Relaxed surfaces of TiTe2 (P-3c1)

Miller indices refer to the conventional cell with roughly a = 13.6 Å, c = 14.1 Å. A slab's termination, or an adsorbate's site, needn't be the most stable one. Unless it was free, the lattice is the bulk crystal's, which may come from another functional.

A (0001) slab (52 Te and 26 Ti atoms), relaxed in r2SCAN+rVV10:
78
Lattice="13.5933 0 0 -6.7966 11.7721 0 0 0 25.2064" pbc="T T F"
Te 11.505 0.601 7.352
Te 1.565 1.508 7.352
Te 5.229 2.413 7.352
Te 8.889 3.322 7.352
Te -1.047 4.227 7.351
Te 2.617 5.133 7.351
Te 6.272 6.037 7.352
Te -3.66 6.939 7.351
Te 0 7.848 7.353
Te 3.659 8.752 7.351
Te 7.32 9.663 7.352
Te -2.612 10.565 7.351
Te 1.043 11.472 7.351
Ti 0 0 9.076
Ti 3.651 0.907 9.067
Ti 7.329 1.819 9.067
Ti 10.982 2.709 9.067
Ti 1.047 3.63 9.057
Ti 4.708 4.516 9.067
Ti 8.353 5.437 9.067
Ti -1.567 6.34 9.069
Ti 2.09 7.245 9.069
Ti 5.756 8.157 9.067
Ti -4.177 9.051 9.057
Ti -0.523 9.96 9.069
Ti 3.13 10.864 9.057
Te 5.751 0.315 10.751
Te 9.418 1.199 10.777
Te -0.509 2.122 10.771
Te 3.126 3.017 10.777
Te 6.797 3.924 10.788
Te 10.445 4.823 10.751
Te 0.52 5.74 10.778
Te 4.194 6.634 10.751
Te 7.846 7.556 10.777
Te -2.086 8.452 10.778
Te 1.566 9.353 10.778
Te 5.213 10.27 10.771
Te -4.704 11.152 10.771
Te 2.092 0.62 14.436
Te 12.01 1.502 14.436
Te 8.363 2.419 14.428
Te 4.71 3.32 14.428
Te 1.049 4.216 14.429
Te 7.317 6.033 14.428
Te 0 7.848 14.419
Te -3.67 8.755 14.429
Te 6.287 9.65 14.436
Te 2.621 10.573 14.429
Te -2.603 5.138 14.456
Te 3.649 6.949 14.456
Te -1.046 11.457 14.456
Ti 0 0 16.131
Ti 9.926 0.908 16.149
Ti 6.274 1.812 16.137
Ti 2.62 2.722 16.149
Ti -1.04 3.616 16.139
Ti 8.887 4.527 16.137
Ti 5.229 5.433 16.137
Ti 1.557 6.335 16.14
Ti -2.089 7.257 16.14
Ti 7.844 8.142 16.149
Ti 4.186 9.063 16.139
Ti 0.532 9.953 16.14
Ti -3.145 10.865 16.139
Te 7.839 0.3 17.855
Te 4.184 1.207 17.855
Te 0.523 2.109 17.854
Te 10.456 3.02 17.855
Te 6.797 3.924 17.854
Te 3.137 4.833 17.855
Te -0.525 5.735 17.854
Te 9.414 6.639 17.855
Te 5.75 7.545 17.855
Te 2.093 8.45 17.854
Te -1.568 9.359 17.854
Te -5.232 10.264 17.854
Te 4.708 11.171 17.854
